Relaxed crystal structures

ThNiSi (I41md), relaxed in BEEF-vdW:
{"group": "I4_1md", "cell": {"a": 4.076, "c": 14.175}, "sites": [["Th", "4a", 0, 0, 0], ["Ni", "4a", 0, 0, 0.5866], ["Si", "4a", 0, 0, 0.4186]]}

ThNiP (P213), relaxed in r2SCAN:
{"group": "P2_13", "cell": {"a": 6.051}, "sites": [["Th", "4a", 0.1133, 0.1133, 0.1133], ["Ni", "4a", 0.4, 0.4, 0.4], ["P", "4a", 0.8252, 0.8252, 0.8252]]}

ThNiSb (P-62m), relaxed in r2SCAN:
{"group": "P-62m", "cell": {"a": 7.39, "c": 4.314}, "sites": [["Th", "3g", 0.6333, 0, 0.5], ["Sb", "3f", 0.2982, 0, 0], ["Ni", "2c", "1/3", "2/3", 0], ["Ni", "1b", 0, 0, 0.5]]}

NiThS (P4/nmm), relaxed in r2SCAN:
{"group": "P4/nmm", "origin": 2, "cell": {"a": 3.816, "c": 8.309}, "sites": [["Ni", "2a", 0.75, 0.25, 0], ["Th", "2c", 0.25, 0.25, 0.2518], ["S", "2c", 0.25, 0.25, 0.6255]]}

ThNiP (I41md), relaxed in BEEF-vdW:
{"group": "I4_1md", "cell": {"a": 4.013, "c": 13.828}, "sites": [["Th", "4a", 0, 0, 0], ["Ni", "4a", 0, 0, 0.5859], ["P", "4a", 0, 0, 0.4178]]}
